Relaxed structures: R-3m HgIn(01-12) on Ibam Na3AgO2(110)

6 cells of HgIn(01-12) on 3 of Na3AgO2(110), with [2-312] along [1-13]; the film is strained by +3.3% and −3.8% in the plane and +0.4% along its normal. The learned potential PET-MAD placed the film on the substrate, for up to three pairs of terminations. DFT then relaxed up to 6 Å on each side of the interface, with the rest of the substrate held and the rest of the film rigid, and the same atoms of each slab alone.

The interface (30 Ag, 30 Hg, 30 In, 90 Na and 60 O atoms), relaxed in r2SCAN+rVV10:
240
Lattice="-8.7479 -6.0257 0 8.7479 -6.0257 0 0 0 51.2" pbc="T T F"
Na -4.64 -5.654 6.747
Na 1.191 -5.654 6.747
Na 7.024 -5.654 6.747
O -0.296 -10.126 7.238
O -3.212 -4.101 7.238
O 2.62 -4.101 7.238
Na -4.559 -8.706 7.901
Na 1.273 -8.706 7.901
Na -1.462 -8.35 7.862
Na 4.37 -8.35 7.862
Na -1.643 -2.68 7.901
Na 1.454 -2.325 7.862
O -5.728 -6.808 8.427
O 0.104 -6.808 8.427
O 5.936 -6.808 8.427
Ag -0.078 -10.881 9.125
Ag -2.994 -4.855 9.125
Ag 2.838 -4.855 9.125
Ag -5.884 -4.824 9.076
Ag -0.052 -4.824 9.076
Ag 5.78 -4.824 9.076
O -2.952 -8.844 9.659
O 2.88 -8.844 9.659
O -0.036 -2.819 9.659
Na -1.44 -7.141 10.245
Na 4.392 -7.141 10.245
Na 1.476 -1.116 10.245
Na -4.36 -7.158 10.251
Na 1.472 -7.158 10.251
Na -1.444 -1.133 10.251
O 0.014 -11.534 11.102
O -2.902 -5.508 11.102
O 2.93 -5.508 11.102
Na -1.469 -9.665 11.487
Na 1.443 -9.669 11.492
Na -4.384 -3.639 11.487
Na -1.473 -3.644 11.492
Na 1.447 -3.639 11.487
Na 4.359 -3.644 11.492
O -5.838 -7.825 11.928
O -0.006 -7.825 11.928
O 5.826 -7.825 11.928
Na -7.29 -6.148 12.75
Na -4.374 -6.148 12.75
Na -1.458 -6.148 12.75
Na 1.458 -6.148 12.75
Na 4.374 -6.148 12.75
Na 7.29 -6.148 12.75
O -5.832 -4.408 13.234
O 0 -4.408 13.234
O 5.832 -4.408 13.234
Ag -2.916 -8.461 13.908
Ag 0 -8.461 13.908
Ag 2.916 -8.461 13.908
Ag -2.916 -2.435 13.908
Ag 0 -2.435 13.908
Ag 2.916 -2.435 13.908
O -2.916 -6.488 14.583
O 2.916 -6.488 14.583
O 0 -0.462 14.583
Na -1.458 -10.774 15.067
Na 1.458 -10.774 15.067
Na -4.374 -4.748 15.067
Na -1.458 -4.748 15.067
Na 1.458 -4.748 15.067
Na 4.374 -4.748 15.067
O 0 -9.102 15.892
O -2.916 -3.076 15.892
O 2.916 -3.076 15.892
Na -4.374 -7.252 16.321
Na -1.458 -7.252 16.321
Na 1.458 -7.252 16.321
Na 4.374 -7.252 16.321
Na -1.458 -1.226 16.321
Na 1.458 -1.226 16.321
O -5.832 -5.402 16.75
O 0 -5.402 16.75
O 5.832 -5.402 16.75
Na -1.458 -9.757 17.576
Na 1.458 -9.757 17.576
Na -4.374 -3.731 17.576
Na -1.458 -3.731 17.576
Na 1.458 -3.731 17.576
Na 4.374 -3.731 17.576
O -2.916 -8.017 18.059
O 2.916 -8.017 18.059
O 0 -1.991 18.059
Ag -5.832 -6.043 18.734
Ag -2.916 -6.043 18.734
Ag 0 -6.043 18.734
Ag 2.916 -6.043 18.734
Ag 5.832 -6.043 18.734
Ag 0 -0.018 18.734
O 0 -10.096 19.409
O -2.916 -4.07 19.409
O 2.916 -4.07 19.409
Na -4.374 -8.356 19.892
Na -1.458 -8.356 19.892
Na 1.458 -8.356 19.892
Na 4.374 -8.356 19.892
Na -1.458 -2.33 19.892
Na 1.458 -2.33 19.892
O -5.832 -6.685 20.718
O 0 -6.685 20.718
O 5.832 -6.685 20.718
Na -1.458 -10.861 21.147
Na 1.458 -10.861 21.147
Na -4.374 -4.835 21.147
Na -1.458 -4.835 21.147
Na 1.458 -4.835 21.147
Na 4.374 -4.835 21.147
O -2.916 -9.011 21.576
O 2.916 -9.011 21.576
O 0 -2.985 21.576
Na -4.374 -7.339 22.401
Na -1.458 -7.339 22.401
Na 1.458 -7.339 22.401
Na 4.374 -7.339 22.401
Na -1.458 -1.314 22.401
Na 1.458 -1.313 22.401
O 0 -11.625 22.885
O -2.916 -5.599 22.885
O 2.916 -5.599 22.885
Ag -2.916 -9.652 23.56
Ag 0 -9.652 23.56
Ag 2.916 -9.652 23.56
Ag -2.916 -3.626 23.56
Ag 0 -3.626 23.56
Ag 2.916 -3.626 23.56
O -5.832 -7.679 24.235
O 0 -7.679 24.235
O 5.832 -7.679 24.235
Na -7.29 -5.939 24.718
Na -4.374 -5.939 24.718
Na -1.458 -5.939 24.718
Na 1.458 -5.939 24.718
Na 4.374 -5.939 24.718
Na 7.29 -5.939 24.718
O -5.83 -4.26 25.541
O 0.004 -4.261 25.543
O 5.834 -4.262 25.541
Na -4.362 -8.452 25.976
Na -1.449 -8.452 25.99
Na 1.467 -8.453 25.987
Na 4.377 -8.453 25.997
Na -1.448 -2.429 25.98
Na 1.465 -2.432 25.998
O -2.932 -6.584 26.361
O 2.907 -6.6 26.411
O -0.013 -0.575 26.4
Na 1.449 -10.966 27.214
Na -1.471 -10.943 27.245
Na -1.471 -4.941 27.217
Na 4.358 -4.928 27.228
Na -4.385 -4.918 27.251
Na 1.439 -4.926 27.259
O 0.038 -9.283 27.835
O -2.896 -3.255 27.852
O 2.928 -3.257 27.854
Ag -2.863 -7.238 28.329
Ag -5.775 -7.28 28.362
Ag 0.054 -7.284 28.382
Ag 5.88 -7.282 28.372
Ag 2.953 -7.239 28.4
Ag 0.038 -1.208 28.385
O -5.893 -5.288 28.967
O -0.067 -5.291 28.984
O 5.774 -5.292 28.967
Na 1.585 -9.524 29.6
Na -1.328 -3.495 29.59
Na 4.524 -3.453 29.627
Na -1.428 -9.829 29.753
Na -4.353 -3.827 29.811
Na 1.479 -3.82 29.794
O -2.614 -8.002 30.216
O 3.149 -8.023 30.342
O 0.224 -1.98 30.324
Na -6.869 -6.394 30.669
Na -1.117 -6.385 30.689
Na 4.768 -6.35 30.671
In -0.376 -1.763 32.33
In 2.567 -7.795 32.355
Hg -3.39 -7.697 32.379
Hg -0.226 -10.789 32.621
Hg 2.758 -4.84 32.629
Hg -0.12 -4.654 33.013
In -3.102 -4.776 33.082
Hg -6.081 -4.739 33.056
Hg 5.545 -7.755 33.161
In 5.648 -4.543 33.28
In 2.61 -1.908 33.33
In -0.368 -7.836 33.42
Hg 3.814 -7.206 35.639
Hg -1.932 -9.263 35.748
Hg -4.659 -7.199 35.73
In -1.853 -6.21 35.705
Hg -7.742 -5.798 35.71
Hg 1.093 -5.791 35.746
In -4.76 -4.212 35.745
In 3.752 -4.158 35.708
Hg -1.964 -3.229 35.703
In 1.199 -8.865 35.827
In 6.825 -6.249 35.756
In 0.913 -2.734 35.813
In 1.58 -10.745 38.578
In -1.336 -8.737 38.578
Hg 1.58 -7.732 38.578
In -4.252 -6.728 38.578
In 4.495 -6.728 38.578
Hg -1.336 -5.724 38.578
Hg 7.412 -5.724 38.578
In 1.58 -4.72 38.578
Hg -4.252 -3.715 38.578
Hg 4.495 -3.715 38.578
In -1.336 -2.711 38.578
Hg 1.58 -1.707 38.578
In -0.75 -10.953 41.37
In -3.666 -8.945 41.37
In -6.582 -6.936 41.37
In 2.166 -6.936 41.37
In -0.75 -4.928 41.37
In -3.666 -2.919 41.37
Hg 2.146 -9.974 41.456
Hg -0.77 -7.965 41.456
Hg -3.686 -5.957 41.456
Hg 5.062 -5.957 41.456
Hg 2.146 -3.948 41.456
Hg -0.77 -1.94 41.456
In 3.106 -8.753 44.11
In 0.19 -6.744 44.11
In -2.725 -4.736 44.11
In 6.022 -4.736 44.11
In 3.106 -2.727 44.11
In 0.191 -0.719 44.11
Hg 0.202 -9.762 44.439
Hg -2.714 -7.753 44.439
Hg 6.034 -7.753 44.439
Hg -5.63 -5.745 44.439
Hg 3.118 -5.745 44.439
Hg 0.202 -3.736 44.439

The strained slab of R-3m HgIn(01-12) alone (30 Hg and 30 In atoms), relaxed in r2SCAN+rVV10:
60
Lattice="-8.7479 -6.0257 0 8.7479 -6.0257 0 0 0 25.6" pbc="T T F"
Hg -5.894 -5.641 6.949
Hg -0.074 -9.617 6.954
Hg -3.005 -7.596 6.956
Hg 5.75 -7.594 6.954
Hg 2.849 -5.639 6.951
Hg -0.081 -3.591 6.954
In 2.859 -8.648 7.293
In -0.063 -6.6 7.289
In -2.974 -4.578 7.289
In 5.774 -4.576 7.284
In 2.849 -2.622 7.303
In -0.059 -0.571 7.282
Hg -7.747 -5.392 9.947
Hg 1.003 -5.391 9.947
Hg -1.91 -9.415 9.952
In 0.982 -8.412 9.988
Hg -4.833 -7.417 9.956
Hg 3.921 -7.417 9.953
In -1.939 -6.411 9.988
In 6.814 -6.41 9.986
In -4.855 -4.413 9.991
In 3.902 -4.414 9.991
Hg -1.92 -3.39 9.956
In 0.972 -2.387 9.99
In 1.55 -10.69 12.806
In -1.366 -8.681 12.806
Hg 1.55 -7.677 12.806
In -4.282 -6.673 12.806
In 4.466 -6.673 12.806
Hg -1.366 -5.668 12.806
Hg 7.382 -5.668 12.806
In 1.55 -4.664 12.806
Hg -4.282 -3.66 12.806
Hg 4.466 -3.66 12.806
In -1.366 -2.656 12.806
Hg 1.55 -1.651 12.806
In -0.78 -10.898 15.598
In -3.696 -8.889 15.598
In -6.612 -6.881 15.598
In 2.136 -6.881 15.598
In -0.78 -4.872 15.598
In -3.696 -2.864 15.598
Hg 2.116 -9.918 15.684
Hg -0.8 -7.91 15.684
Hg -3.716 -5.901 15.684
Hg 5.032 -5.901 15.684
Hg 2.116 -3.893 15.684
Hg -0.8 -1.884 15.684
In 3.077 -8.698 18.338
In 0.161 -6.689 18.338
In -2.755 -4.681 18.338
In 5.993 -4.681 18.338
In 3.077 -2.672 18.338
In 0.161 -0.663 18.338
Hg 0.172 -9.707 18.667
Hg -2.744 -7.698 18.667
Hg 6.004 -7.698 18.667
Hg -5.66 -5.69 18.667
Hg 3.088 -5.69 18.667
Hg 0.172 -3.681 18.667
